Relaxed structures: YFeB

Films of YFeB were cut with (100) or (101) faces. Each has the bulk's composition, and bare surfaces. Indices refer to the conventional cell of the ordered crystal (P4/nmm). The in-plane lattice was held at the bulk's, and all atoms relaxed.

The (100) surface of YFeB (P4/nmm), 12.3 Å film, spin-polarized, relaxed in PBEsol:
21
Lattice="3.5136 0 0 0 7.5573 0 0 0 23.5395" pbc="T T F"
Fe 0 0.011 6.507
Y 1.757 2.05 6.521
B 1.757 6.717 6.646
Y 0 5.282 8.205
Fe 1.757 0.037 8.343
B 0 0.989 8.269
Y 1.757 2.322 10.017
B 1.757 6.552 10.038
Fe 0 7.553 10.028
Fe 1.757 0.014 11.77
B 0 1.007 11.77
Y 0 5.268 11.77
Y 1.757 2.322 13.523
B 1.757 6.552 13.502
Fe 0 7.553 13.511
Fe 1.757 0.037 15.197
B 0 0.989 15.271
Y 0 5.282 15.335
B 1.757 6.717 16.894
Fe 0 0.011 17.032
Y 1.757 2.05 17.019

The (101) surface of YFeB (P4/nmm), 12.7 Å film, spin-polarized, relaxed in PBEsol:
24
Lattice="8.3341 0 0 0 3.5136 0 0 0 24.9817" pbc="T T F"
B 6.909 0 6.745
Fe 7.68 1.757 7.001
Y 4.967 1.757 7.531
Y 1.254 0 7.872
Fe 6.937 0 8.662
B 7.83 1.757 9.011
B 5.247 0 9.711
Fe 6.139 1.757 10.148
Y 3.307 1.757 10.659
Y 8.216 0 11.151
Fe 5.386 0 11.714
B 6.294 1.757 12.16
B 3.713 0 12.821
Fe 4.621 1.757 13.268
Y 1.791 1.757 13.831
Y 6.7 0 14.323
Fe 3.868 0 14.834
B 4.76 1.757 15.271
B 2.177 0 15.97
Fe 3.07 1.757 16.319
Y 0.419 1.757 17.11
Y 5.04 0 17.45
Fe 2.326 0 17.981
B 3.098 1.757 18.236
